Relaxed structures: P42/mnm TiO2(110) on Cmc21 Si2N2O(110)

4 cells of TiO2(110) on 3 of Si2N2O(110), with [1-11] along [1-12]; the film is strained by +2.1% and −3.2% in the plane and +1.1% along its normal. The learned potential PET-MAD placed the film on the substrate, for up to three pairs of terminations. DFT then relaxed up to 6 Å on each side of the interface, with the rest of the substrate held and the rest of the film rigid, and the same atoms of each slab alone.

The interface (48 N, 120 O, 48 Si and 48 Ti atoms), relaxed in r2SCAN+rVV10:
264
Lattice="4.8488 5.2174 0 -9.6977 5.2174 0 0 0 51.2" pbc="T T F"
N -4.121 2.259 6.784
N 0.728 2.259 6.784
N -4.121 7.476 6.784
Si -2.618 2.621 7.2
Si 2.231 2.621 7.2
Si -2.618 7.838 7.2
O -6.883 4.103 7.31
O -2.034 4.103 7.31
O 2.815 4.103 7.31
N -1.668 1.462 7.942
N -6.517 6.679 7.942
N -1.668 6.679 7.942
Si 0.028 1.683 8.184
Si -4.821 6.901 8.184
Si 0.028 6.901 8.184
Si -7.272 5.224 8.463
Si -2.423 5.224 8.463
Si 2.426 5.224 8.463
N -8.953 5.407 8.751
N -4.104 5.407 8.751
N 0.745 5.407 8.751
O -4.628 2.77 9.418
O 0.22 2.77 9.418
O -4.628 7.987 9.418
Si -4.852 4.314 9.869
Si -0.003 4.314 9.869
N -6.53 4.71 9.927
N -1.681 4.71 9.927
N 3.168 4.71 9.927
Si -4.852 9.531 9.869
N -4.102 4.506 11.408
N 0.747 4.506 11.408
N -4.102 9.723 11.408
Si -7.277 4.879 11.471
Si -2.429 4.879 11.471
Si 2.42 4.879 11.471
O -2.17 1.174 12.002
O -7.019 6.391 12.002
O -2.17 6.391 12.002
N -6.524 3.775 12.562
N -1.675 3.775 12.562
N 3.174 3.775 12.562
Si -4.85 4.005 12.878
Si -0.001 4.005 12.878
Si -4.85 9.223 12.878
Si -2.425 2.328 13.116
Si -7.274 7.545 13.116
Si -2.425 7.545 13.116
N -4.1 2.558 13.432
N 0.749 2.559 13.432
N -4.1 7.776 13.432
O -9.443 5.16 13.992
O -4.594 5.16 13.992
O 0.255 5.16 13.992
Si -0.001 1.455 14.528
Si -4.85 6.672 14.528
Si -0.001 6.672 14.528
N -1.675 1.841 14.593
N -6.524 7.058 14.593
N -1.675 7.058 14.593
N 0.749 1.605 16.07
Si -2.425 1.991 16.135
N -4.1 6.823 16.07
N 0.749 6.823 16.07
Si -7.274 7.208 16.135
Si -2.425 7.208 16.135
O -2.17 3.503 16.67
O 2.679 3.503 16.67
O -2.17 8.721 16.67
N -6.524 6.105 17.23
N -1.675 6.105 17.23
N 3.174 6.105 17.23
Si -0.001 1.118 17.547
Si -4.85 6.335 17.547
Si -0.001 6.335 17.547
Si -7.274 4.658 17.784
Si -2.425 4.658 17.784
Si 2.423 4.658 17.784
N -8.948 4.888 18.1
N -4.1 4.888 18.1
N 0.749 4.888 18.1
O 0.255 2.272 18.661
O -4.594 7.489 18.661
O 0.255 7.489 18.661
Si -4.85 3.792 19.195
Si 0.002 3.778 19.204
N 3.169 4.135 19.247
Si -4.854 8.998 19.184
N -6.522 4.207 19.278
N -1.674 4.152 19.255
N -4.098 3.996 20.733
N -4.094 9.146 20.721
N 0.749 3.906 20.754
Si -2.405 4.315 20.8
Si 2.418 4.341 20.784
Si -7.28 4.354 20.823
O 2.64 5.896 21.162
O -2.151 5.85 21.272
O -7.02 5.831 21.467
N -1.664 3.239 21.93
N -1.676 8.443 21.89
N -6.525 8.466 21.91
Si -4.845 3.453 22.176
Si -4.839 8.644 22.19
Si 0.01 3.441 22.254
Si -2.381 1.719 22.43
Si -2.421 6.977 22.402
Si -7.281 7.041 22.534
N 0.761 7.218 22.62
N -4.094 7.173 22.744
N 0.757 2.013 22.879
O 0.364 4.625 23.339
O -4.463 9.769 23.284
O -4.641 4.551 23.399
Si 0.015 6.15 23.689
Si -0.119 0.799 23.782
N -1.729 1.086 23.815
Si -4.833 6.095 23.841
N -1.666 6.459 23.847
N -6.441 6.689 24.02
O 0.332 6.706 25.211
O 0.54 0.709 25.37
O -2.867 8.644 25.388
O -4.412 6.159 25.473
O -0.613 3.369 25.606
Ti -1.707 7.278 25.601
Ti -6.373 7.114 25.867
O -5.528 8.858 26.399
O 1.808 2.805 26.49
Ti -3.753 9.574 26.641
O -1.9 1.165 26.667
Ti -0.03 1.943 26.657
O -5.365 3.117 26.746
O -3.01 3.77 26.672
O -6.522 5.512 26.737
Ti -3.621 1.977 26.813
Ti -1.14 4.449 26.887
Ti -4.725 4.77 26.87
Ti 2.448 4.566 27.003
O -1.961 6.122 26.973
O 0.738 5.226 27.094
O 0.581 0.69 28
O -0.618 3.194 28.128
O -3.179 8.637 28.082
O -4.653 4.767 28.739
O -3.56 2.068 28.777
O 2.622 4.67 28.8
O -5.919 7.32 28.845
Ti 0.704 0.757 29.938
O -1.132 7.803 29.938
Ti -2.942 8.559 29.873
O 1.265 2.601 30.021
O -2.303 4.206 29.99
O -7.205 5.211 30
O 0.048 5.217 29.985
Ti -5.452 6.01 30.013
O -3.454 6.729 30.043
O -1.098 1.536 30.106
Ti -4.119 3.416 30.079
Ti -0.443 3.388 30.07
Ti 1.978 6.018 30.123
Ti -6.461 8.569 30.087
O -4.719 9.39 30.133
Ti -1.726 6.011 30.241
O -3.542 2.07 31.351
O -4.754 4.679 31.351
O 2.519 4.679 31.351
O -5.966 7.287 31.351
O 0.705 0.767 32.061
O -0.507 3.376 32.061
O -1.719 5.985 32.061
O -2.931 8.594 32.061
O -1.757 1.298 33.346
Ti -3.54 2.07 33.346
Ti 0.097 2.071 33.346
O 1.951 2.843 33.347
O -2.97 3.906 33.346
Ti -8.388 4.679 33.346
Ti -4.752 4.679 33.346
Ti -1.115 4.68 33.346
Ti 2.521 4.679 33.346
O -6.534 5.452 33.347
O 0.739 5.452 33.347
O -4.182 6.515 33.346
Ti -5.964 7.287 33.346
Ti -2.327 7.288 33.346
O -0.473 8.06 33.347
O -5.394 9.124 33.346
O 0.701 0.765 34.631
O -0.511 3.374 34.631
O -1.723 5.983 34.631
O -2.936 8.592 34.631
O -3.537 2.072 35.341
O -4.75 4.681 35.341
O 2.524 4.681 35.341
O -5.962 7.289 35.341
Ti 0.703 0.766 36.626
O -1.079 1.539 36.627
O 1.273 2.602 36.626
Ti -4.145 3.375 36.627
Ti -0.509 3.374 36.626
Ti 3.128 3.375 36.627
O -2.292 4.147 36.627
O -7.212 5.211 36.626
O 0.061 5.211 36.626
Ti -5.357 5.984 36.627
Ti -1.721 5.983 36.626
Ti 1.916 5.984 36.627
O -3.504 6.756 36.627
O -1.151 7.819 36.626
Ti -2.934 8.592 36.626
O -4.716 9.365 36.627
O -3.542 2.07 37.911
O -4.754 4.679 37.911
O 2.519 4.679 37.911
O -5.966 7.287 37.911
O 0.705 0.767 38.621
O -0.507 3.376 38.621
O -1.719 5.985 38.621
O -2.931 8.594 38.621
Ti 0.227 2.127 39.816
Ti -8.258 4.735 39.816
Ti -0.985 4.735 39.816
Ti -2.197 7.344 39.816
O -1.726 1.312 39.913
O 1.933 2.848 39.903
O -2.939 3.921 39.913
O -6.553 5.457 39.903
O 0.721 5.457 39.903
O -4.151 6.529 39.913
O -0.491 8.066 39.903
O -5.363 9.138 39.913
Ti -3.449 2.103 40.022
Ti -4.661 4.712 40.022
Ti 2.612 4.712 40.022
Ti -5.873 7.32 40.022
O 0.71 0.771 41.171
O -0.502 3.38 41.171
O -1.714 5.988 41.171
O -2.926 8.597 41.171
O -3.546 2.07 41.888
O -4.758 4.678 41.888
O 2.515 4.678 41.888
O -5.97 7.287 41.888
Ti 0.695 0.765 42.983
Ti -0.517 3.374 42.983
Ti -1.73 5.983 42.983
Ti -2.942 8.591 42.983
O -1.038 1.561 43.307
O 1.223 2.576 43.317
O -2.25 4.17 43.307
O -7.262 5.184 43.317
O 0.011 5.184 43.317
O -3.462 6.779 43.307
O -1.201 7.793 43.317
O -4.674 9.387 43.307
Ti -4.156 3.368 43.358
Ti 3.118 3.368 43.358
Ti -5.368 5.976 43.358
Ti 1.905 5.976 43.358
O -3.54 2.069 44.455
O -4.752 4.678 44.455
O 2.521 4.678 44.455
O -5.964 7.287 44.455

The strained slab of P42/mnm TiO2(110) alone (96 O and 48 Ti atoms), relaxed in r2SCAN+rVV10:
144
Lattice="4.8488 5.2174 0 -9.6977 5.2174 0 0 0 32" pbc="T T F"
O -0.454 3.378 6.536
O -8.939 5.987 6.536
O -1.666 5.987 6.536
O -2.878 8.596 6.537
Ti 0.154 2.075 7.634
Ti -8.332 4.683 7.634
Ti -1.058 4.683 7.634
Ti -2.27 7.292 7.634
O -1.75 1.274 7.659
O -5.221 2.873 7.66
O 2.052 2.873 7.66
O -2.962 3.883 7.659
O -6.433 5.482 7.66
O 0.84 5.482 7.66
O -4.175 6.492 7.659
O -5.387 9.1 7.659
Ti -3.483 2.074 7.983
Ti -4.696 4.682 7.983
Ti 2.577 4.682 7.983
Ti -5.908 7.291 7.983
O -0.46 3.376 9.104
O -8.946 5.984 9.104
O -1.672 5.984 9.104
O -2.885 8.593 9.104
O -3.491 2.071 9.801
O -4.704 4.68 9.802
O 2.57 4.68 9.801
O -5.916 7.289 9.802
Ti 0.672 0.746 10.972
Ti -0.541 3.355 10.973
Ti -1.752 5.963 10.972
Ti -2.966 8.571 10.972
O -1.058 1.533 11.079
O 1.347 2.604 11.087
O -2.269 4.142 11.079
O -7.138 5.213 11.087
O 0.135 5.213 11.087
O -3.481 6.75 11.079
O -1.077 7.822 11.087
O -4.694 9.359 11.079
Ti -4.205 3.325 11.162
Ti 3.069 3.325 11.161
Ti -5.417 5.933 11.161
Ti 1.858 5.934 11.161
O -3.489 2.073 12.365
O -4.701 4.681 12.365
O 2.572 4.681 12.365
O -5.913 7.29 12.365
O -0.454 3.379 13.076
O -8.939 5.988 13.076
O -1.666 5.988 13.076
O -2.878 8.596 13.076
O -1.704 1.3 14.36
Ti -3.487 2.073 14.361
Ti 0.15 2.074 14.361
O -5.269 2.846 14.361
O 2.004 2.846 14.361
O -2.917 3.909 14.36
Ti -8.335 4.682 14.361
Ti -4.699 4.682 14.361
Ti -1.062 4.682 14.361
Ti 2.574 4.682 14.361
O -6.481 5.455 14.361
O 0.792 5.455 14.361
O -4.129 6.518 14.36
Ti -5.911 7.29 14.361
Ti -2.274 7.291 14.361
O -5.341 9.127 14.36
O -0.458 3.377 15.645
O -8.944 5.986 15.645
O -1.67 5.986 15.645
O -2.882 8.594 15.645
O -3.484 2.075 16.356
O -4.697 4.683 16.356
O 2.577 4.683 16.356
O -5.909 7.292 16.356
O -1.026 1.542 17.642
O 1.326 2.605 17.64
Ti -4.092 3.378 17.641
Ti -0.456 3.377 17.641
O -2.238 4.15 17.642
O -7.159 5.213 17.64
O 0.114 5.213 17.64
Ti -8.942 5.986 17.641
Ti -5.304 5.987 17.641
Ti -1.668 5.986 17.641
Ti 1.969 5.987 17.641
O -3.451 6.759 17.642
O -1.098 7.822 17.64
Ti -6.517 8.595 17.641
Ti -2.881 8.595 17.641
O -4.663 9.368 17.642
O -3.489 2.073 18.925
O -4.701 4.681 18.925
O 2.572 4.681 18.925
O -5.913 7.29 18.925
O -0.454 3.379 19.636
O -8.939 5.988 19.636
O -1.666 5.988 19.636
O -2.878 8.596 19.636
Ti 0.28 2.129 20.831
Ti -8.205 4.738 20.831
Ti -0.932 4.738 20.831
Ti -2.144 7.347 20.831
O -1.673 1.315 20.928
O -5.287 2.851 20.918
O 1.986 2.851 20.918
O -2.885 3.923 20.928
O -6.5 5.46 20.918
O 0.774 5.46 20.918
O -4.098 6.532 20.928
O -5.31 9.141 20.928
Ti -3.396 2.106 21.037
Ti -4.608 4.715 21.037
Ti 2.665 4.715 21.037
Ti -5.821 7.323 21.037
O -0.449 3.383 22.185
O -8.934 5.991 22.185
O -1.661 5.991 22.185
O -2.873 8.6 22.185
O -3.493 2.072 22.903
O -4.705 4.681 22.903
O 2.568 4.681 22.903
O -5.917 7.29 22.903
Ti -0.464 3.377 23.998
Ti -8.95 5.986 23.998
Ti -1.676 5.986 23.998
Ti -2.889 8.594 23.998
O -0.985 1.564 24.322
O 1.276 2.579 24.331
O -2.197 4.173 24.322
O -7.209 5.187 24.331
O 0.064 5.187 24.331
O -3.409 6.781 24.322
O -1.148 7.796 24.331
O -4.621 9.39 24.322
Ti -4.103 3.37 24.373
Ti -5.315 5.979 24.373
Ti 1.959 5.979 24.373
Ti -6.527 8.588 24.373
O -3.487 2.072 25.47
O -4.699 4.681 25.47
O 2.574 4.681 25.47
O -5.911 7.29 25.47
